Relaxed structures from a DFT study of these cases:
- W(CO)6 adsorbed on a full inhibitor layer of (dimethylamino)trimethylsilane (bound by SiMe3(NMe2) + H* → SiC3H9* + C2H7N; 2.8 per nm²) on amorphous SiO2 with 4.1 OH per nm²
- the reaction W(CO)6 → W(CO)5* + CO at a full inhibitor layer of (dimethylamino)trimethylsilane (bound by SiMe3(NMe2) + H* → SiC3H9* + C2H7N; 2.8 per nm²) on amorphous SiO2 with 4.1 OH per nm²
- W(CO)6 adsorbed on a full inhibitor layer of (dimethylamino)trimethylsilane (bound by SiMe3(NMe2) + H* → SiC3H9* + C2H7N; 2.8 per nm²), less one molecule per cell, on amorphous SiO2 with 4.1 OH per nm²
- the reaction W(CO)6 → W(CO)5* + CO at a full inhibitor layer of (dimethylamino)trimethylsilane (bound by SiMe3(NMe2) + H* → SiC3H9* + C2H7N; 2.8 per nm²), less one molecule per cell, on amorphous SiO2 with 4.1 OH per nm²

They can include metastable forms and reference structures, such as a clean host or a free molecule. Learned potentials proposed many of the starting structures, and made any amorphous part.

A slab (C17H44O65Si33W), relaxed in r2SCAN+rVV10 with the first 34 atoms held:
160
Lattice="12.0481 0 0 -0.1842 12.0409 0 0 0 30" pbc="T T F"
H 6.495 8.504 6
H 1.397 2.37 6.221
H 5.891 4.253 6.189
H 11.44 11.547 6.235
O 0.269 11.591 6.618
O 0.771 2.226 6.933
O 8.161 3.645 7.092
H 10.633 4.226 7.212
Si 6.606 3.958 7.436
Si 6.571 8.685 7.449
Si 0.771 0.764 7.654
O 7.192 10.182 7.744
H 2.94 4.14 7.884
Si 9.444 3.98 8.027
O 5.941 2.668 8.148
O 7.549 7.546 8.092
O 5.076 8.57 8.086
O 2.237 0.405 8.21
O 6.488 5.182 8.481
O 9.145 0.083 8.704
O 11.695 0.874 8.784
O 9.067 5.368 8.81
O 3.884 10.753 8.875
O 9.703 2.679 8.951
Si 7.654 6.183 8.968
Si 7.948 10.878 9.001
Si 3.326 0.06 9.346
Si 10.2 1.178 9.301
Si 4.285 9.267 9.312
O 8.806 9.659 9.647
O 2.968 8.441 9.835
O 6.863 11.426 10.101
O 5.329 9.28 10.562
O 2.308 11.819 10.685
Si 3.013 4.309 9.33
O 2.981 5.9 9.496
O 4.464 1.171 9.666
Si 5.356 2.524 9.655
O 4.383 3.759 9.983
O 1.81 3.585 10.139
O 7.29 6.483 10.503
Si 2.828 7.035 10.607
O 6.56 2.654 10.736
O 10.338 1.091 10.905
Si 9.223 9.487 11.215
O 1.392 6.793 11.343
O 11.767 3.268 11.543
O 10.706 10.015 11.53
O 4.119 7.052 11.607
Si 1.338 3.324 11.667
O 9.02 7.97 11.711
Si 7.122 11.482 11.721
O 9.064 3.192 11.765
Si 10.478 2.366 11.896
Si 7.667 7.104 11.937
Si 4.976 8.411 11.926
O 7.905 0.892 12.045
Si 7.599 2.471 11.958
Si 1.999 0.31 12.121
O 8.23 10.392 12.091
O 2.021 1.942 12.214
O 0.286 11.924 12.317
O 6.42 7.989 12.51
O 1.757 4.578 12.636
Si 1.196 6.103 12.819
Si 11.398 10.715 12.815
O 5.942 11.207 12.797
O 3.983 9.264 12.883
O 7.952 5.929 12.983
O 2.697 11.588 13.255
O 10.704 1.924 13.418
O 7.052 2.905 13.409
O 0.328 9.542 13.383
O 11.797 5.986 13.552
O 1.929 7.245 13.739
H 9.487 3.898 13.756
O 10.341 11.393 13.855
Si 3.38 10.3 13.961
H 4.408 3.348 14.375
Si 1.123 8.53 14.357
Si 5.968 11.363 14.446
Si 10.189 0.835 14.504
H 5.255 4.888 14.452
Si 8.558 5.752 14.475
O 9.279 4.306 14.601
H 1.309 2.497 14.713
O 9.677 6.918 14.727
O 6.099 0.891 14.768
O 8.639 1.193 14.784
Si 7.247 2.035 14.794
O 4.535 10.788 14.948
C 4.632 4.2 15.025
Si 11.228 6.556 15.001
O 2.342 9.456 14.963
H 1.208 11.738 15.12
H 3.684 4.686 15.244
O 7.139 10.574 15.196
O 5.436 7.712 15.311
O 0.02 7.924 15.36
H 6.753 6.524 15.511
O 7.437 5.852 15.619
H 0.444 3.638 15.746
H 9.735 9.184 15.718
C 1.105 2.771 15.752
O 10.938 1.017 15.898
O 6.959 2.947 16.071
C 4.618 8.052 16.051
H 2.053 3.072 16.195
O 11.393 5.566 16.238
C 1.191 11.852 16.203
H 10.307 10.765 16.267
C 9.636 9.942 16.496
H 2.224 11.931 16.544
Si 0.365 1.303 16.602
H 4.239 1.419 16.607
Si 5.486 3.578 16.567
H 0.746 10.952 16.629
O 2.188 5.577 16.686
Si 7.859 10.423 16.71
C 2.414 6.696 16.799
H 10.001 2.997 17.127
H 7.22 8.068 17.206
W 3.033 8.577 17.167
H 8.517 0.754 17.343
C 4.485 2.201 17.327
H 8.694 4.149 17.276
H 9.974 9.497 17.434
H 6.824 0.342 17.636
H 3.553 2.597 17.741
C 9.64 3.838 17.719
H 6.243 5.73 17.663
H 9.11 7.041 17.653
C 7.097 9.037 17.691
C 7.662 12.002 17.677
Si 10.815 5.271 17.782
C 3.832 10.332 17.844
C 5.745 4.805 17.941
H 6.045 9.172 17.928
C 1.291 9.018 18.144
H 5.028 1.74 18.155
C 0.123 1.4 18.439
H 4.779 5.048 18.389
C 9.883 6.764 18.372
O 4.324 11.224 18.368
H 0.898 4.198 18.525
H 10.53 7.626 18.537
H 7.64 8.986 18.64
H 9.427 3.479 18.731
H 6.344 4.332 18.725
O 0.34 9.243 18.743
H 7.887 11.797 18.727
H 11.729 0.461 18.784
H 11.527 2.215 18.762
C 3.753 7.833 18.817
H 1.088 1.511 18.941
C 0.221 4.963 18.904
H 0.801 5.876 19.057
H 9.381 6.536 19.317
O 4.186 7.398 19.794
H 11.907 4.638 19.883

A slab (C15H36O66Si32W), relaxed in r2SCAN+rVV10 with the first 34 atoms held:
150
Lattice="12.0481 0 0 -0.1842 12.0409 0 0 0 30" pbc="T T F"
H 6.495 8.504 6
H 1.397 2.37 6.221
H 5.891 4.253 6.189
H 11.44 11.547 6.236
O 0.269 11.591 6.618
O 0.771 2.226 6.933
O 8.161 3.645 7.092
H 10.633 4.226 7.212
Si 6.606 3.958 7.436
Si 6.571 8.685 7.449
Si 0.771 0.764 7.654
O 7.192 10.182 7.744
H 2.94 4.14 7.884
Si 9.444 3.98 8.027
O 5.941 2.668 8.148
O 7.549 7.546 8.092
O 5.076 8.57 8.086
O 2.237 0.405 8.21
O 6.488 5.182 8.481
O 9.145 0.083 8.704
O 11.695 0.874 8.784
O 9.067 5.368 8.81
O 3.884 10.753 8.875
O 9.703 2.679 8.951
Si 7.654 6.183 8.968
Si 7.948 10.878 9.001
Si 3.326 0.06 9.346
Si 10.2 1.178 9.301
Si 4.285 9.267 9.312
O 8.806 9.659 9.647
O 2.968 8.441 9.835
O 6.863 11.426 10.101
O 5.329 9.28 10.562
O 2.308 11.819 10.685
Si 3.014 4.304 9.327
O 3.04 5.9 9.451
O 4.471 1.162 9.662
Si 5.355 2.516 9.655
O 4.375 3.742 9.99
O 1.799 3.617 10.151
O 7.297 6.453 10.519
Si 2.859 7.019 10.569
O 6.546 2.642 10.751
O 10.339 1.101 10.908
Si 9.216 9.48 11.21
O 1.411 6.772 11.259
O 10.698 10.019 11.485
O 11.741 3.28 11.552
O 4.137 7.037 11.584
O 9.044 3.187 11.745
Si 1.309 3.328 11.671
O 9.011 7.964 11.709
Si 7.116 11.474 11.718
Si 10.455 2.377 11.914
Si 7.674 7.08 11.949
Si 4.971 8.405 11.92
Si 7.601 2.465 11.959
Si 2.005 0.298 12.133
O 7.895 0.882 12.067
O 8.21 10.372 12.089
O 1.974 1.933 12.205
O 0.323 11.83 12.378
O 6.409 7.961 12.531
O 1.717 4.585 12.646
Si 1.185 6.132 12.739
Si 11.381 10.641 12.813
O 5.92 11.203 12.781
O 3.985 9.257 12.874
O 7.987 5.956 13.057
O 11.73 6.133 13.347
O 2.764 11.636 13.256
O 10.702 1.881 13.421
O 7.062 2.881 13.43
O 0.173 9.389 13.403
O 1.947 7.233 13.678
O 10.294 11.318 13.824
Si 3.361 10.292 13.954
Si 1.134 8.492 14.35
Si 5.94 11.319 14.426
Si 10.207 0.76 14.477
H 4.24 3.351 14.648
Si 8.358 6.138 14.634
O 9.715 7.025 14.737
O 6.082 0.849 14.788
O 8.662 1.153 14.8
Si 7.256 1.95 14.76
H 5.085 4.9 14.792
Si 11.25 6.545 14.872
H 6.564 7.443 14.873
O 2.257 9.529 14.874
O 4.536 10.719 14.959
H 1.898 1.783 15.081
O 7.152 10.554 15.141
H 0.827 3.182 15.293
C 4.539 4.135 15.349
O 8.75 4.758 15.375
O 7.118 6.854 15.396
O 0.145 7.77 15.413
H 8.065 4.147 15.72
H 3.623 4.596 15.728
O 11.009 0.839 15.847
C 1.357 2.384 15.818
O 11.418 5.315 15.906
H 10.611 4.779 15.956
O 7.024 2.904 16.05
O 3.968 7.395 16.19
H 9.381 8.665 16.309
H 10.077 10.286 16.274
H 2.099 2.857 16.463
Si 5.573 3.453 16.736
Si 7.646 10.375 16.739
H 1.265 11.261 16.695
Si 0.189 1.352 16.829
C 9.343 9.649 16.772
H 4.471 1.229 16.942
C 3.543 7.486 17.247
H 6.434 8.262 17.24
H 8.655 0.625 17.309
H 6.905 0.511 17.527
H 6.492 5.64 17.466
H 5.398 9.685 17.452
C 0.847 11.876 17.497
C 4.711 2.057 17.613
C 6.404 9.29 17.601
C 7.662 12.012 17.632
H 10.981 3.239 17.837
H 9.654 9.542 17.814
H 3.774 2.429 18.035
C 6.084 4.753 17.954
H 0.15 11.256 18.068
H 1.854 0.115 18.159
C 11.462 2.331 18.208
H 5.305 1.67 18.444
O 11.827 8.139 18.365
H 5.215 5.06 18.539
C 0.881 7.943 18.584
H 10.707 1.737 18.727
H 6.828 4.366 18.655
H 6.608 9.28 18.675
H 7.799 11.809 18.699
H 0.164 2.636 18.94
O 2.288 4.443 18.961
C 2.469 5.57 19.047
W 2.817 7.579 19.166
C 3.227 9.587 19.247
O 3.498 10.695 19.314
C 4.683 7.269 19.943
O 5.706 7.126 20.433
C 2.126 7.614 21.09
O 1.739 7.624 22.166

A slab (C15H36O66Si32W), relaxed in r2SCAN+rVV10 with the first 34 atoms held:
150
Lattice="12.0481 0 0 -0.1842 12.0409 0 0 0 30" pbc="T T F"
H 6.495 8.504 6
H 1.397 2.37 6.221
H 5.891 4.253 6.189
H 11.44 11.547 6.236
O 0.269 11.591 6.618
O 0.771 2.226 6.933
O 8.161 3.645 7.092
H 10.633 4.226 7.212
Si 6.606 3.958 7.436
Si 6.571 8.685 7.449
Si 0.771 0.764 7.654
O 7.192 10.182 7.744
H 2.94 4.14 7.884
Si 9.444 3.98 8.027
O 5.941 2.668 8.148
O 7.549 7.546 8.092
O 5.076 8.57 8.086
O 2.237 0.405 8.21
O 6.488 5.182 8.481
O 9.145 0.083 8.704
O 11.695 0.874 8.784
O 9.067 5.368 8.81
O 3.884 10.753 8.875
O 9.703 2.679 8.951
Si 7.654 6.183 8.968
Si 7.948 10.878 9.001
Si 3.326 0.06 9.346
Si 10.2 1.178 9.301
Si 4.285 9.267 9.312
O 8.806 9.659 9.647
O 2.968 8.441 9.835
O 6.863 11.426 10.101
O 5.329 9.28 10.562
O 2.308 11.819 10.685
Si 3.014 4.3 9.329
O 3.041 5.896 9.457
O 4.473 1.16 9.661
Si 5.358 2.513 9.658
O 4.375 3.738 9.992
O 1.796 3.612 10.149
O 7.285 6.454 10.514
Si 2.861 7.02 10.571
O 6.543 2.63 10.765
O 10.339 1.093 10.906
Si 9.215 9.475 11.209
O 1.414 6.782 11.262
O 10.698 10.007 11.491
O 11.741 3.266 11.568
O 4.139 7.04 11.586
O 9.048 3.179 11.739
Si 1.309 3.324 11.671
O 9.009 7.957 11.699
Si 7.117 11.47 11.719
Si 10.454 2.362 11.92
Si 7.668 7.081 11.94
Si 4.971 8.409 11.921
Si 7.609 2.456 11.967
Si 1.993 0.296 12.13
O 7.904 0.872 12.079
O 8.206 10.362 12.089
O 1.977 1.93 12.206
O 0.305 11.838 12.367
O 6.411 7.969 12.529
O 1.717 4.586 12.638
Si 1.185 6.132 12.736
Si 11.384 10.636 12.815
O 5.919 11.204 12.781
O 3.991 9.259 12.882
O 7.977 5.954 13.044
O 11.721 6.139 13.323
O 2.737 11.623 13.255
O 10.681 1.86 13.428
O 7.1 2.87 13.448
O 0.202 9.396 13.393
O 1.945 7.218 13.692
O 10.289 11.293 13.833
Si 3.351 10.291 13.958
Si 1.14 8.49 14.355
Si 5.932 11.318 14.425
Si 10.225 0.732 14.499
H 4.307 3.516 14.494
H 5.292 4.98 14.597
Si 8.34 6.176 14.618
O 9.7 7.061 14.701
O 6.112 0.844 14.797
Si 7.282 1.948 14.788
Si 11.228 6.564 14.837
H 6.63 7.579 14.819
O 8.693 1.15 14.874
H 0.555 3.239 14.856
O 2.274 9.505 14.888
O 4.517 10.751 14.957
H 1.804 2.03 15.196
C 4.659 4.3 15.171
O 7.112 10.512 15.155
O 7.107 6.931 15.349
O 8.715 4.805 15.378
O 0.123 7.777 15.399
H 3.783 4.862 15.505
C 1.098 2.731 15.654
H 8.033 4.183 15.711
O 11.109 0.775 15.83
O 11.378 5.345 15.882
H 10.562 4.826 15.961
O 7.02 2.921 16.058
H 1.673 3.49 16.186
H 9.327 8.714 16.352
H 9.935 10.365 16.512
Si 5.558 3.581 16.633
H 4.328 1.426 16.75
Si 11.994 1.81 16.784
Si 7.479 10.308 16.786
C 9.206 9.649 16.898
H 9.949 3.22 17.096
H 6.275 8.159 17.171
H 8.346 0.602 17.369
C 4.535 2.252 17.433
H 6.685 5.639 17.439
H 5.204 9.555 17.381
H 1.67 0.187 17.536
O 2.046 5.631 17.469
H 6.603 0.382 17.574
C 6.215 9.178 17.554
O 0.512 9.741 17.572
H 3.574 2.685 17.727
C 10.778 2.876 17.72
C 7.391 11.94 17.687
C 6.068 4.855 17.879
H 9.448 9.467 17.95
C 0.916 0.814 18.014
O 9.454 6.39 18.076
H 11.263 3.754 18.153
C 1.327 6.175 18.173
H 5.004 1.852 18.334
H 5.182 5.335 18.306
C 0.36 8.841 18.257
H 10.338 2.299 18.538
C 10.456 6.677 18.545
H 0.264 0.168 18.606
H 6.372 9.138 18.635
H 1.43 1.488 18.705
H 6.627 4.396 18.698
H 7.534 11.748 18.755
W 0.149 7.214 19.488
C 1.839 7.769 20.498
C -0.018 5.55 20.666
C 11.08 8.327 20.791
O 2.778 8.082 21.07
O 11.945 4.609 21.31
O 10.46 8.963 21.511

A slab (C9H36O60Si32), relaxed in r2SCAN+rVV10 with the first 34 atoms held:
137
Lattice="12.0481 0 0 -0.1842 12.0409 0 0 0 27.5" pbc="T T F"
H 6.495 8.504 6
H 1.397 2.37 6.221
H 5.891 4.253 6.189
H 11.44 11.547 6.235
O 0.269 11.591 6.618
O 0.771 2.226 6.933
O 8.161 3.645 7.092
H 10.633 4.226 7.212
Si 6.606 3.958 7.436
Si 6.571 8.685 7.449
Si 0.771 0.764 7.654
O 7.192 10.182 7.743
H 2.94 4.14 7.884
Si 9.444 3.98 8.027
O 5.941 2.668 8.148
O 7.549 7.546 8.092
O 5.076 8.57 8.086
O 2.237 0.405 8.21
O 6.488 5.182 8.481
O 9.145 0.083 8.704
O 11.695 0.874 8.784
O 9.067 5.368 8.81
O 3.884 10.753 8.875
O 9.703 2.679 8.951
Si 7.654 6.183 8.968
Si 7.948 10.878 9
Si 3.326 0.06 9.347
Si 10.2 1.178 9.301
Si 4.285 9.267 9.312
O 8.806 9.659 9.647
O 2.968 8.441 9.835
O 6.863 11.426 10.101
O 5.329 9.28 10.562
O 2.308 11.819 10.685
Si 3.014 4.302 9.327
O 3.041 5.898 9.452
O 4.471 1.161 9.661
Si 5.356 2.515 9.656
O 4.374 3.74 9.991
O 1.796 3.616 10.148
O 7.289 6.452 10.516
Si 2.86 7.019 10.569
O 6.542 2.637 10.759
O 10.337 1.099 10.907
Si 9.212 9.479 11.212
O 1.413 6.774 11.259
O 10.691 10.015 11.504
O 11.738 3.275 11.555
O 4.138 7.038 11.584
O 9.041 3.186 11.745
Si 1.306 3.326 11.668
O 9.008 7.961 11.703
Si 7.114 11.475 11.719
Si 10.451 2.374 11.915
Si 7.67 7.078 11.943
Si 4.971 8.406 11.919
Si 7.601 2.462 11.965
Si 1.994 0.294 12.129
O 7.9 0.879 12.072
O 8.202 10.366 12.092
O 1.972 1.929 12.2
O 0.309 11.834 12.373
O 6.41 7.964 12.53
O 1.716 4.582 12.642
Si 1.184 6.129 12.737
Si 11.379 10.641 12.828
O 5.916 11.216 12.782
O 3.991 9.257 12.877
O 7.982 5.953 13.049
O 11.727 6.133 13.335
O 2.74 11.623 13.256
O 10.69 1.879 13.424
O 7.07 2.875 13.439
O 0.184 9.397 13.418
O 1.945 7.222 13.685
O 10.301 11.318 13.851
Si 3.352 10.287 13.955
Si 1.134 8.482 14.363
Si 5.929 11.323 14.427
Si 10.211 0.765 14.495
H 4.287 3.523 14.62
Si 8.347 6.17 14.624
O 9.712 7.042 14.716
O 6.087 0.85 14.807
O 8.665 1.152 14.829
Si 7.259 1.952 14.777
H 5.202 5.028 14.781
H 6.649 7.589 14.827
H 1.863 1.831 14.893
Si 11.241 6.542 14.86
O 2.272 9.502 14.882
O 4.519 10.74 14.956
O 7.12 10.528 15.147
H 0.788 3.211 15.187
C 4.614 4.288 15.329
O 8.712 4.804 15.399
O 7.114 6.93 15.355
O 0.134 7.76 15.415
C 1.366 2.419 15.669
H 8.035 4.169 15.715
H 3.718 4.79 15.704
O 11.022 0.87 15.86
H 10.556 4.789 15.935
O 11.38 5.297 15.878
O 7.025 2.919 16.057
H 2.146 2.902 16.259
H 9.962 10.214 16.327
H 9.273 8.594 16.399
H 1.358 11.294 16.487
Si 5.6 3.556 16.726
Si 0.28 1.368 16.75
C 9.232 9.586 16.843
Si 7.534 10.318 16.768
H 4.38 1.397 16.905
H 6.239 8.228 17.169
H 8.531 0.571 17.342
C 0.985 11.883 17.329
H 5.245 9.668 17.435
H 6.778 0.45 17.541
H 6.712 5.642 17.462
C 4.659 2.202 17.588
C 6.242 9.242 17.568
C 7.536 11.955 17.66
H 11.21 3.275 17.871
C 6.168 4.83 17.947
H 9.544 9.505 17.888
H 0.327 11.238 17.917
H 2.029 0.1 17.953
H 3.74 2.619 18.009
C 11.668 2.337 18.193
H 5.23 1.777 18.415
H 5.308 5.271 18.457
H 6.434 9.177 18.642
H 10.919 1.76 18.741
H 6.814 4.384 18.706
H 7.665 11.76 18.729
H 0.421 2.589 18.892

A slab (C9H36O60Si32), relaxed in r2SCAN+rVV10 with the first 34 atoms held:
137
Lattice="12.0481 0 0 -0.1842 12.0409 0 0 0 27.5" pbc="T T F"
H 6.495 8.504 6
H 1.397 2.37 6.221
H 5.891 4.253 6.189
H 11.44 11.547 6.235
O 0.269 11.591 6.618
O 0.771 2.226 6.933
O 8.161 3.645 7.092
H 10.633 4.226 7.212
Si 6.606 3.958 7.436
Si 6.571 8.685 7.449
Si 0.771 0.764 7.654
O 7.192 10.182 7.743
H 2.94 4.14 7.884
Si 9.444 3.98 8.027
O 5.941 2.668 8.148
O 7.549 7.546 8.092
O 5.076 8.57 8.086
O 2.237 0.405 8.21
O 6.488 5.182 8.481
O 9.145 0.083 8.704
O 11.695 0.874 8.784
O 9.067 5.368 8.81
O 3.884 10.753 8.875
O 9.703 2.679 8.951
Si 7.654 6.183 8.968
Si 7.948 10.878 9
Si 3.326 0.06 9.347
Si 10.2 1.178 9.301
Si 4.285 9.267 9.312
O 8.806 9.659 9.647
O 2.968 8.441 9.835
O 6.863 11.426 10.101
O 5.329 9.28 10.562
O 2.308 11.819 10.685
Si 3.013 4.302 9.33
O 3.031 5.898 9.463
O 4.471 1.162 9.661
Si 5.357 2.515 9.658
O 4.376 3.742 9.99
O 1.799 3.612 10.153
O 7.289 6.451 10.516
Si 2.856 7.023 10.578
O 6.542 2.634 10.765
O 10.34 1.096 10.906
Si 9.219 9.474 11.206
O 1.414 6.784 11.281
O 10.706 9.999 11.476
O 11.742 3.275 11.564
O 4.138 7.042 11.589
O 9.048 3.183 11.739
Si 1.31 3.328 11.675
O 9.01 7.958 11.701
Si 7.122 11.471 11.718
Si 10.456 2.369 11.916
Si 7.671 7.079 11.943
Si 4.972 8.41 11.922
Si 7.608 2.459 11.966
Si 1.997 0.298 12.131
O 7.904 0.875 12.076
O 8.214 10.366 12.086
O 1.974 1.933 12.21
O 0.311 11.835 12.364
O 6.412 7.966 12.53
O 1.719 4.586 12.647
Si 1.189 6.133 12.758
Si 11.39 10.629 12.801
O 5.926 11.203 12.782
O 3.992 9.262 12.882
O 7.984 5.954 13.05
O 2.747 11.632 13.255
O 10.691 1.862 13.42
O 7.099 2.872 13.448
O 11.736 6.13 13.368
O 0.211 9.393 13.382
O 1.953 7.224 13.709
O 10.285 11.287 13.805
Si 3.357 10.298 13.958
Si 1.143 8.498 14.362
Si 5.941 11.316 14.426
Si 10.228 0.724 14.474
H 4.275 3.492 14.598
Si 8.35 6.175 14.623
H 5.237 4.972 14.707
O 9.708 7.058 14.713
O 6.115 0.844 14.799
Si 7.289 1.943 14.782
H 6.633 7.568 14.818
O 8.697 1.143 14.854
Si 11.24 6.575 14.88
O 2.272 9.524 14.888
H 0.636 3.243 15.028
O 4.526 10.749 14.956
O 7.127 10.518 15.151
H 1.89 2.017 15.284
C 4.634 4.266 15.282
O 8.724 4.811 15.4
O 7.112 6.926 15.354
O 0.125 7.808 15.414
H 8.046 4.177 15.713
H 3.758 4.804 15.653
O 11.111 0.749 15.801
C 1.167 2.666 15.787
O 11.39 5.373 15.944
H 10.583 4.843 16.021
O 7.043 2.909 16.062
H 1.723 3.382 16.397
H 9.265 8.594 16.388
H 9.959 10.214 16.395
Si 5.599 3.539 16.697
H 4.414 1.361 16.847
Si -0.007 1.664 16.823
Si 7.521 10.305 16.776
C 9.215 9.569 16.868
H 6.169 8.241 17.121
H 10.075 3.127 17.207
H 1.405 11.883 17.31
H 8.521 0.555 17.353
H 6.767 0.444 17.549
C 4.631 2.187 17.528
H 6.69 5.629 17.454
H 5.229 9.7 17.475
C 6.215 9.236 17.563
C 7.522 11.943 17.67
C 10.873 2.713 17.832
C 0.916 0.466 17.904
H 3.674 2.594 17.868
C 6.143 4.814 17.929
H 9.502 9.448 17.917
H 11.383 3.548 18.317
H 5.147 1.789 18.404
H 5.276 5.25 18.432
H 0.041 11.844 18.431
H 10.389 2.112 18.606
H 6.432 9.117 18.628
H 1.519 0.985 18.653
H 6.782 4.366 18.694
H 7.648 11.749 18.74

A slab (C15H36O66Si32W), relaxed in r2SCAN+rVV10 with the first 34 atoms held:
150
Lattice="12.0481 0 0 -0.1842 12.0409 0 0 0 30" pbc="T T F"
H 6.495 8.504 6
H 1.397 2.37 6.221
H 5.891 4.253 6.189
H 11.44 11.547 6.235
O 0.269 11.591 6.618
O 0.771 2.226 6.933
O 8.161 3.645 7.092
H 10.633 4.226 7.212
Si 6.606 3.958 7.436
Si 6.571 8.685 7.449
Si 0.771 0.764 7.654
O 7.192 10.182 7.744
H 2.94 4.14 7.884
Si 9.444 3.98 8.027
O 5.941 2.668 8.148
O 7.549 7.546 8.092
O 5.076 8.57 8.086
O 2.237 0.405 8.21
O 6.488 5.182 8.481
O 9.145 0.083 8.704
O 11.695 0.874 8.784
O 9.067 5.368 8.81
O 3.884 10.753 8.875
O 9.703 2.679 8.951
Si 7.654 6.183 8.968
Si 7.948 10.878 9.001
Si 3.326 0.06 9.346
Si 10.2 1.178 9.301
Si 4.285 9.267 9.312
O 8.806 9.659 9.647
O 2.968 8.441 9.835
O 6.863 11.426 10.101
O 5.329 9.28 10.562
O 2.308 11.819 10.685
Si 3.012 4.297 9.326
O 3.056 5.895 9.435
O 4.473 1.158 9.66
Si 5.356 2.513 9.655
O 4.367 3.732 9.994
O 1.788 3.622 10.149
O 7.312 6.447 10.524
Si 2.871 7.013 10.552
O 6.547 2.639 10.748
O 10.354 1.11 10.91
O 1.415 6.755 11.226
Si 9.221 9.482 11.207
O 10.701 10.029 11.491
O 11.719 3.307 11.565
O 4.141 7.028 11.575
Si 1.288 3.329 11.665
O 9.026 7.966 11.705
Si 7.116 11.472 11.723
O 9.031 3.183 11.776
Si 10.447 2.379 11.93
Si 4.981 8.394 11.913
Si 7.587 2.457 11.97
Si 7.691 7.081 11.952
Si 2.021 0.29 12.142
O 7.903 0.878 12.058
O 8.208 10.365 12.087
O 1.915 1.919 12.199
O 6.415 7.947 12.524
O 0.397 11.709 12.477
O 1.728 4.582 12.639
Si 1.209 6.13 12.71
O 3.989 9.26 12.844
O 5.935 11.211 12.804
Si 11.347 10.603 12.861
O 8.032 5.973 13.068
O 2.877 11.706 13.218
O 10.715 1.865 13.428
O 7.007 2.862 13.427
O 11.769 6.15 13.351
O -0.021 9.273 13.516
O 1.963 7.265 13.622
O 10.259 11.323 13.829
Si 3.393 10.327 13.902
Si 1.13 8.485 14.327
Si 10.178 0.763 14.49
Si 5.949 11.306 14.454
Si 8.427 6.12 14.641
H 4.794 4.549 14.705
O 2.196 9.613 14.739
O 6.071 0.833 14.839
O 8.636 1.181 14.782
Si 7.22 1.96 14.778
H 4.146 2.906 14.809
O 9.797 6.993 14.779
Si 11.313 6.475 14.893
H 6.481 7.211 14.964
O 4.542 10.683 14.957
O 7.154 10.535 15.168
O 8.818 4.693 15.303
C 4.375 3.805 15.387
O 7.233 6.851 15.442
O 0.3 7.651 15.505
O 4.348 7.21 15.585
H 8.116 4.133 15.7
H 1.521 2.281 15.767
H 3.429 4.195 15.769
H 1.905 0.553 15.865
O 10.943 0.817 15.873
H 10.647 4.671 15.866
O 11.469 5.192 15.853
O 7.008 2.934 16.057
H 9.975 10.035 16.215
C 3.411 7.264 16.253
C 1.561 1.419 16.439
H 9.2 8.459 16.416
Si 5.546 3.424 16.784
C 9.247 9.473 16.803
Si 7.588 10.289 16.777
Si 11.934 1.092 17.166
H 2.309 1.625 17.203
H 6.22 8.261 17.195
H 8.71 0.501 17.295
H 4.665 1.152 17.345
H 6.401 5.713 17.27
W 1.806 7.458 17.473
H 5.295 9.737 17.528
H 6.964 0.466 17.563
H 11.317 3.463 17.585
C 6.278 9.266 17.612
C 2.259 9.44 17.56
C 1.688 5.435 17.668
O 2.655 10.506 17.716
H -0.141 10.706 17.668
C 7.699 11.929 17.656
C 5.94 4.899 17.832
H 9.609 9.425 17.833
C 4.914 2.068 17.884
O 1.779 4.317 17.913
C 11.23 2.521 18.125
C 9.313 6.02 18.202
C 11.706 11.614 18.238
H 10.174 2.34 18.346
H 5.018 5.282 18.278
H 4.007 2.424 18.381
H 5.636 1.83 18.668
H 6.602 4.621 18.656
C 0.204 7.782 18.712
H 6.509 9.17 18.676
H 10.723 11.503 18.702
H 7.858 11.743 18.723
C 2.986 7.34 19.014
H 0.4 11.68 19.037
H 11.751 2.648 19.077
O 9.372 5.364 19.116
O 11.404 7.995 19.451
O 3.689 7.265 19.927
